Relaxed structures: Fm-3m TbTe(100) on Cmcm TiSi2(010)

5 cells of TbTe(100) on 8 of TiSi2(010), with [031] along [10-1]; the film is strained by +3.7% and +2.5% in the plane and −0.7% along its normal. The learned potential PET-MAD placed the film on the substrate, for up to three pairs of terminations. DFT then relaxed up to 6 Å on each side of the interface, with the rest of the substrate held and the rest of the film rigid, and the same atoms of each slab alone.

The interface (64 Si, 20 Tb, 20 Te and 32 Ti atoms), relaxed in r2SCAN+rVV10:
136
Lattice="7.0448 7.1268 0 -7.0448 7.1268 0 0 0 38.4" pbc="T T F"
Ti -0.003 0.891 7.143
Ti -3.526 4.454 7.143
Ti -0.003 4.454 7.143
Ti 3.519 4.454 7.143
Ti -3.526 8.017 7.143
Ti -0.003 8.017 7.143
Ti 3.519 8.017 7.143
Ti -0.003 11.581 7.143
Si -1.764 2.673 7.325
Si 1.758 2.673 7.325
Si -5.287 6.236 7.325
Si -1.764 6.236 7.325
Si 1.758 6.236 7.325
Si 5.28 6.236 7.325
Si -1.764 9.8 7.325
Si 1.758 9.8 7.325
Si -1.762 4.453 9.054
Si 1.76 4.453 9.054
Si -5.284 8.016 9.054
Si -1.762 8.016 9.054
Si 1.76 8.016 9.054
Si 5.283 8.016 9.054
Si -1.762 11.579 9.054
Si 1.76 11.579 9.054
Ti 0.001 2.67 9.722
Ti -3.522 6.234 9.722
Ti 0.001 6.234 9.722
Ti 3.523 6.234 9.722
Ti -3.522 9.797 9.722
Ti 0.001 9.797 9.722
Ti 3.523 9.797 9.722
Ti 0.001 13.361 9.722
Si 0 0.891 11.675
Si -1.761 2.673 11.683
Si 1.761 2.673 11.683
Si -3.522 4.454 11.675
Si 0 4.454 11.675
Si 3.522 4.454 11.675
Si -5.284 6.236 11.683
Si -1.761 6.236 11.683
Si 1.761 6.236 11.683
Si 5.284 6.236 11.683
Si -3.522 8.018 11.675
Si 0 8.018 11.675
Si 3.522 8.018 11.675
Si -1.761 9.799 11.683
Si 1.761 9.799 11.683
Si 0 11.581 11.675
Ti -1.761 4.454 13.662
Ti 1.761 4.454 13.662
Ti -5.284 8.018 13.662
Ti -1.761 8.018 13.662
Ti 1.761 8.018 13.662
Ti 5.284 8.018 13.662
Ti -1.761 11.581 13.662
Ti 1.761 11.581 13.662
Si 0.001 2.673 14.259
Si -3.525 6.227 14.27
Si 0.003 6.245 14.269
Si 3.516 6.245 14.264
Si -3.524 9.799 14.259
Si 0.007 9.803 14.281
Si 3.515 9.796 14.282
Si 0.007 13.354 14.263
Si 0.006 0.885 15.866
Si -3.515 4.442 15.902
Si -0.002 4.453 15.864
Si 3.517 4.46 15.866
Si -3.52 8.02 15.864
Si -0.006 8.031 15.902
Si 3.513 8.014 15.904
Si 0.01 11.585 15.904
Ti -1.756 2.65 16.421
Ti 1.762 2.673 16.399
Ti -5.262 6.231 16.424
Ti -1.76 6.237 16.368
Ti 1.741 6.241 16.424
Ti 5.284 6.237 16.37
Ti -1.765 9.822 16.421
Ti 1.762 9.8 16.5
Si -1.687 4.444 18.358
Si 3.505 6.165 18.393
Si -1.833 8.03 18.359
Si 5.292 7.97 18.445
Si -1.768 11.629 18.444
Si 0.019 13.434 18.392
Si 0.017 2.622 18.493
Si 1.706 4.438 18.462
Si -3.474 6.24 18.467
Si -0.047 6.234 18.467
Si -5.227 8.035 18.463
Si -3.537 9.85 18.492
Si 1.711 7.988 18.572
Si 3.554 9.746 18.59
Si -0.029 9.854 18.59
Si 1.814 11.612 18.571
Tb -2.982 4.466 20.85
Tb 3.528 7.503 20.857
Tb -0.535 8.01 20.852
Tb -0.001 12.098 20.857
Tb 1.764 2.674 20.962
Te -0.763 1.052 21.946
Te 0.176 5.246 21.946
Te -3.687 7.232 21.946
Te -2.752 11.422 21.947
Te 1.764 9.801 22.024
Tb -1.046 1.232 24.916
Tb 0.346 5.524 24.917
Tb -3.849 6.952 24.917
Tb -2.458 11.243 24.916
Te 1.77 2.673 25.042
Te -2.464 4.087 25.015
Te 3.168 6.958 25.014
Te -1.041 8.387 25.015
Tb 1.771 9.801 25.015
Te 0.372 12.643 25.014
Te -1.046 1.253 27.967
Te 0.363 5.529 27.967
Te -3.864 6.955 27.967
Te 1.772 9.805 27.967
Te -2.455 11.231 27.967
Tb 1.768 2.678 28.228
Tb -2.458 4.104 28.228
Tb 3.177 6.955 28.228
Tb -1.05 8.38 28.228
Tb 0.359 12.656 28.228
Tb -1.058 1.232 30.864
Tb 0.351 5.508 30.864
Tb -3.876 6.933 30.864
Tb 1.76 9.784 30.864
Tb -2.467 11.209 30.864
Te 1.762 2.654 31.351
Te -2.465 4.08 31.351
Te 3.171 6.93 31.351
Te -1.056 8.356 31.351
Te 0.353 12.632 31.351

The strained slab of Fm-3m TbTe(100) alone (20 Tb and 20 Te atoms), relaxed in r2SCAN+rVV10:
40
Lattice="7.0448 7.1268 0 -7.0448 7.1268 0 0 0 23.04" pbc="T T F"
Te -1.057 1.107 6.681
Te 0.356 5.38 6.675
Te -3.878 6.802 6.677
Te 1.761 9.662 6.681
Te -2.467 11.083 6.679
Tb 1.766 2.529 7.226
Tb -2.458 3.962 7.226
Tb 3.168 6.815 7.227
Tb -1.058 8.229 7.228
Tb 0.346 12.513 7.226
Tb -1.048 1.151 9.792
Tb 0.356 5.436 9.785
Tb -3.855 6.86 9.788
Tb 1.771 9.691 9.791
Tb -2.451 11.123 9.789
Te 1.767 2.579 10.157
Te -2.461 3.998 10.158
Te 3.181 6.842 10.159
Te -1.047 8.278 10.161
Te 0.368 12.55 10.157
Te -1.036 1.253 12.969
Te 0.373 5.529 12.969
Te -3.853 6.954 12.969
Te 1.782 9.805 12.969
Te -2.445 11.23 12.969
Tb 1.779 2.678 13.229
Tb -2.448 4.103 13.229
Tb 3.188 6.954 13.229
Tb -1.039 8.379 13.229
Tb 0.37 12.655 13.229
Tb -1.048 1.231 15.865
Tb 0.361 5.507 15.865
Tb -3.865 6.932 15.865
Tb 1.77 9.783 15.865
Tb -2.457 11.209 15.865
Te 1.773 2.654 16.353
Te -2.454 4.079 16.353
Te 3.182 6.93 16.353
Te -1.045 8.355 16.353
Te 0.364 12.631 16.353

The interface (64 Si, 20 Tb, 20 Te and 32 Ti atoms), relaxed in r2SCAN+rVV10:
136
Lattice="7.0448 7.1268 0 -7.0448 7.1268 0 0 0 38.4" pbc="T T F"
Si -0.005 0.892 7.536
Si -3.527 4.456 7.536
Si -0.004 4.456 7.536
Si 3.518 4.456 7.536
Si -3.527 8.019 7.536
Si -0.005 8.019 7.536
Si 3.518 8.019 7.536
Si -0.005 11.583 7.536
Si -1.763 2.679 7.552
Si 1.759 2.679 7.552
Si -5.285 6.242 7.552
Si -1.763 6.242 7.552
Si 1.759 6.242 7.552
Si 5.282 6.242 7.552
Si -1.763 9.806 7.552
Si 1.759 9.806 7.552
Ti -1.764 4.455 9.566
Ti 1.759 4.455 9.566
Ti -5.286 8.019 9.566
Ti -1.764 8.019 9.566
Ti 1.759 8.019 9.566
Ti 5.281 8.019 9.566
Ti -1.764 11.582 9.566
Ti 1.759 11.582 9.566
Si -0.003 2.674 10.053
Si -3.525 6.238 10.053
Si -0.003 6.238 10.053
Si 3.52 6.238 10.053
Si -3.525 9.801 10.053
Si -0.003 9.801 10.053
Si 3.52 9.801 10.053
Si -0.003 13.365 10.053
Si 0 0.89 11.67
Si -3.523 4.454 11.67
Si 0 4.454 11.67
Si 3.522 4.454 11.67
Si -3.523 8.017 11.67
Si 0 8.017 11.67
Si 3.522 8.017 11.67
Si 0 11.581 11.67
Ti -1.761 2.673 12.29
Ti 1.761 2.673 12.29
Ti -5.284 6.236 12.29
Ti -1.761 6.236 12.29
Ti 1.761 6.236 12.29
Ti 5.284 6.236 12.29
Ti -1.761 9.799 12.29
Ti 1.761 9.799 12.29
Si 0.006 2.679 14.3
Si -1.76 4.456 14.279
Si 1.769 4.45 14.278
Si -3.529 6.235 14.297
Si 0.005 6.236 14.296
Si 3.527 6.235 14.296
Si -5.292 8.017 14.286
Si -1.763 8.011 14.276
Si 1.767 8.019 14.275
Si 5.287 8.023 14.275
Si -3.526 9.79 14.302
Si -0.005 9.791 14.294
Si 3.524 9.811 14.291
Si -1.764 11.577 14.278
Si 1.754 11.582 14.273
Si -0.005 13.365 14.3
Ti -3.527 4.474 16.248
Ti 3.545 8.024 16.249
Ti -0.01 0.908 16.276
Ti 3.533 4.438 16.277
Ti 0.023 4.452 16.269
Ti -3.542 8.003 16.28
Ti 0.009 8.009 16.258
Ti -0.028 11.58 16.264
Si -1.754 2.719 16.937
Si -1.752 6.233 16.915
Si 1.795 6.206 16.919
Si -1.772 9.74 16.936
Si 1.754 9.833 16.885
Si 1.766 2.676 16.999
Si -5.334 6.225 16.965
Si 5.286 6.257 16.958
Si 1.938 8.023 18.454
Si -1.721 11.488 18.528
Si -1.689 4.539 18.587
Si 1.845 4.465 18.625
Si -1.82 7.912 18.596
Si -5.353 8.009 18.609
Si 5.217 8.149 18.597
Si 1.535 11.587 18.633
Ti 0.036 9.59 18.893
Ti 3.457 10.011 18.878
Ti 0.007 2.735 19.047
Ti -3.621 6.15 18.956
Ti 3.629 6.221 18.96
Ti 0.119 6.317 18.951
Ti -3.519 9.725 19.043
Ti -0.12 13.42 18.988
Tb 2.113 4.916 21.443
Te -3.881 4.745 21.485
Te 5.38 6.145 21.478
Tb -1.802 6.967 21.46
Tb -5.552 7.696 21.46
Te 1.034 7.893 21.515
Tb 0.257 10.952 21.536
Tb 4.085 8.819 21.558
Te -0.278 3.126 21.754
Te -3.055 9.658 21.764
Tb -4.426 4.894 24.52
Tb 1.129 7.816 24.549
Te -1.624 6.323 24.645
Tb 5.434 6.318 24.57
Tb -0.191 3.427 24.651
Te 2.567 4.965 24.665
Te -5.845 7.706 24.668
Tb -3.081 9.178 24.653
Te 3.992 9.152 24.703
Te -0.226 10.632 24.688
Te -0.223 3.505 27.604
Te -4.45 4.93 27.604
Te 5.412 6.356 27.604
Te 1.186 7.781 27.604
Te -3.041 9.207 27.604
Tb 2.591 4.93 27.865
Tb -1.636 6.356 27.865
Tb -5.863 7.781 27.865
Tb 4 9.206 27.865
Tb -0.227 10.632 27.865
Tb -0.235 3.484 30.501
Tb -4.462 4.909 30.501
Tb 5.401 6.334 30.501
Tb 1.174 7.76 30.501
Tb -3.053 9.185 30.501
Te 2.585 4.906 30.989
Te -1.642 6.331 30.989
Te -5.869 7.757 30.989
Te 3.994 9.182 30.989
Te -0.233 10.607 30.989

The interface (64 Si, 20 Tb, 20 Te and 32 Ti atoms), relaxed in r2SCAN+rVV10:
136
Lattice="7.0448 7.1268 0 -7.0448 7.1268 0 0 0 38.4" pbc="T T F"
Si -1.76 4.452 7.039
Si 1.762 4.452 7.039
Si -5.283 8.015 7.039
Si -1.76 8.015 7.039
Si 1.762 8.015 7.039
Si 5.284 8.015 7.039
Si -1.761 11.579 7.039
Si 1.762 11.579 7.039
Ti 0 2.671 7.629
Ti -3.522 6.235 7.629
Ti 0 6.235 7.629
Ti 3.522 6.235 7.629
Ti -3.522 9.798 7.629
Ti 0 9.798 7.629
Ti 3.522 9.798 7.629
Ti 0 13.361 7.629
Si 0.002 0.893 9.582
Si -1.76 2.675 9.603
Si 1.763 2.675 9.603
Si -3.52 4.457 9.582
Si 0.002 4.457 9.582
Si 3.524 4.457 9.582
Si -5.282 6.238 9.603
Si -1.76 6.238 9.603
Si 1.763 6.238 9.603
Si 5.285 6.238 9.603
Si -3.52 8.02 9.582
Si 0.002 8.02 9.582
Si 3.525 8.02 9.582
Si -1.76 9.801 9.603
Si 1.763 9.802 9.603
Si 0.002 11.583 9.582
Ti -1.761 4.454 11.599
Ti 1.761 4.454 11.599
Ti -5.284 8.018 11.599
Ti -1.761 8.018 11.599
Ti 1.761 8.018 11.599
Ti 5.284 8.018 11.599
Ti -1.761 11.581 11.599
Ti 1.761 11.581 11.599
Si 0 2.673 12.171
Si -3.522 6.236 12.171
Si 0 6.236 12.171
Si 3.522 6.236 12.171
Si -3.522 9.799 12.171
Si 0 9.799 12.171
Si 3.522 9.799 12.171
Si 0 13.363 12.171
Si 0 0.891 13.747
Si -3.522 4.454 13.747
Si 0 4.454 13.747
Si 3.522 4.454 13.747
Si -3.522 8.018 13.747
Si 0 8.018 13.747
Si 3.522 8.018 13.747
Si 0 11.581 13.747
Ti -1.766 2.67 14.323
Ti 1.762 2.671 14.318
Ti -5.289 6.238 14.322
Ti -1.759 6.239 14.326
Ti 1.758 6.235 14.338
Ti 5.283 6.234 14.337
Ti -1.766 9.801 14.338
Ti 1.761 9.798 14.334
Si -0.014 2.664 16.337
Si 1.754 4.441 16.327
Si -1.771 4.456 16.333
Si -5.293 8.018 16.326
Si -1.754 8.011 16.346
Si 1.758 8.013 16.335
Si 1.757 11.592 16.318
Si -3.524 6.245 16.35
Si -0.012 6.232 16.367
Si 3.513 6.231 16.365
Si 5.265 8.015 16.351
Si -3.527 9.801 16.352
Si -0.003 9.803 16.355
Si 3.526 9.798 16.355
Si -1.767 11.579 16.381
Si -0.012 13.357 16.358
Ti -0.038 0.902 18.273
Ti -0.026 4.394 18.275
Ti 3.487 4.45 18.315
Ti -3.528 4.514 18.276
Ti -3.513 8.014 18.277
Ti -0.032 8.049 18.32
Ti 3.544 7.975 18.33
Ti 0.014 11.579 18.314
Si 1.77 9.798 18.512
Si 1.743 6.226 18.679
Si 1.737 2.635 18.792
Si -5.291 6.283 18.901
Si -1.858 9.794 19.154
Si -1.92 2.759 19.276
Si -1.655 6.13 19.327
Si 5.416 6.261 19.341
Tb 2.543 10.031 21.164
Tb 0.579 5.798 21.269
Tb -0.747 1.315 21.43
Tb -3.259 7.164 21.403
Tb -1.945 11.528 21.493
Te 2.171 2.919 22.057
Te 3.472 7.181 22.136
Te -0.457 8.658 22.078
Te 0.944 12.8 22.089
Te -1.973 4.302 22.24
Te -0.617 1.452 25.079
Tb 2.185 2.905 25.078
Te 0.787 5.745 25.138
Te -3.432 7.185 25.084
Tb 3.598 7.18 25.129
Tb -0.606 8.592 25.103
Te -2.026 11.447 25.07
Tb 0.809 12.86 25.108
Tb -2.038 4.314 25.177
Te 2.197 10.019 25.157
Te 2.207 2.893 28.11
Te -2.02 4.318 28.11
Te 3.616 7.169 28.11
Te -0.611 8.595 28.11
Te 0.798 12.871 28.11
Tb -0.615 1.467 28.371
Tb 0.794 5.744 28.371
Tb -3.432 7.169 28.371
Tb 2.203 10.02 28.371
Tb -2.023 11.445 28.371
Tb 2.195 2.872 31.007
Tb -2.032 4.297 31.007
Tb 3.604 7.148 31.007
Tb -0.623 8.573 31.007
Tb 0.786 12.849 31.007
Te -0.621 1.443 31.494
Te 0.788 5.719 31.494
Te -3.439 7.145 31.494
Te 2.197 9.995 31.494
Te -2.03 11.421 31.494
